Relaxed point defects in Ta6S (P-1)

Each is one defect in a periodic cell, named by the atoms that it adds and removes. Nearby atoms may have rearranged, and its site needn't be the most stable one. Unless it was free, the lattice is the bulk crystal's, which may come from another functional.

One interstitial Au atom (AuS10Ta60), relaxed in r2SCAN with the lattice free:
71
Lattice="-8.0647 -7.1321 0.2727 -9.1463 3.5944 7.0061 -9.1898 3.5899 -6.1834" pbc="T T T"
Ta -13.036 1.086 -5.134
Ta -15.865 -0.954 -4.984
Ta -10.455 2.039 -4.221
Ta -13.123 -1.94 -4.066
Ta -18.388 -1.925 -3.825
S -9.088 0.113 -3.5
Ta -15.775 -3.632 -3.294
S -14.389 0.129 -3.275
Ta -12.971 3.477 -3.341
Ta -6.718 0.382 -2.438
S -10.596 3.58 -2.301
S -13.399 -3.594 -2.245
Ta -12.024 0.234 -2.226
S -15.896 3.582 -2.09
Ta -17.262 0.224 -2.009
Ta -9.437 -1.501 -1.68
Ta -9.239 1.662 -1.576
Ta -14.634 -1.502 -1.467
Ta -14.521 1.673 -1.355
Ta -12.029 -5.39 -1.286
Ta -19.928 -1.484 -1.272
Ta -19.78 1.679 -1.153
Ta -6.683 -2.489 -0.752
Ta -9.446 -4.538 -0.492
Ta -11.927 -2.466 -0.512
Ta -17.179 -2.437 -0.358
Ta -11.931 2.586 -0.443
Ta -14.401 4.706 -0.399
Ta -14.744 -4.488 -0.316
Ta -17.207 2.612 -0.195
Ta -2.582 0.065 0.134
Ta -8.019 -7.077 0.268
Ta -5.245 0.046 0.271
Ta -7.901 0.067 0.301
Ta -10.534 0.054 0.378
Ta -13.184 0.049 0.505
Ta -15.831 0.05 0.605
Ta -18.468 0.073 0.708
Ta -21.109 0.09 0.801
Ta -23.75 0.134 0.944
Ta -9.157 -2.473 1.256
Ta -9.176 2.609 1.328
Ta -11.968 -4.549 1.487
Ta -14.439 -2.504 1.471
Ta -19.66 -2.442 1.539
Ta -14.466 2.593 1.478
Ta -16.943 4.677 1.591
Ta -19.752 2.598 1.802
Ta -6.584 -1.545 2.171
Ta -6.447 1.63 2.294
Ta -11.809 -1.543 2.377
Ta -11.628 1.581 2.415
Ta -17.128 -1.507 2.597
Ta -22.486 -1.448 2.718
Ta -17.105 1.585 2.702
S -10.45 -3.455 3.127
Ta -9.112 -0.029 3.057
Ta -14.278 -0.256 3.235
S -15.813 -3.467 3.363
Ta -19.745 -0.128 3.447
Au -12.853 3.828 3.38
S -15.041 1.87 3.874
S -11.953 0.018 4.32
Ta -10.302 3.558 4.301
Ta -13.388 -3.355 4.389
S -17.447 -0.045 4.578
Ta -7.899 2.048 4.923
Ta -15.87 -1.873 5.268
Ta -13.11 2.018 5.309
Ta -10.431 1.091 6.039
Ta -13.264 -0.96 6.24
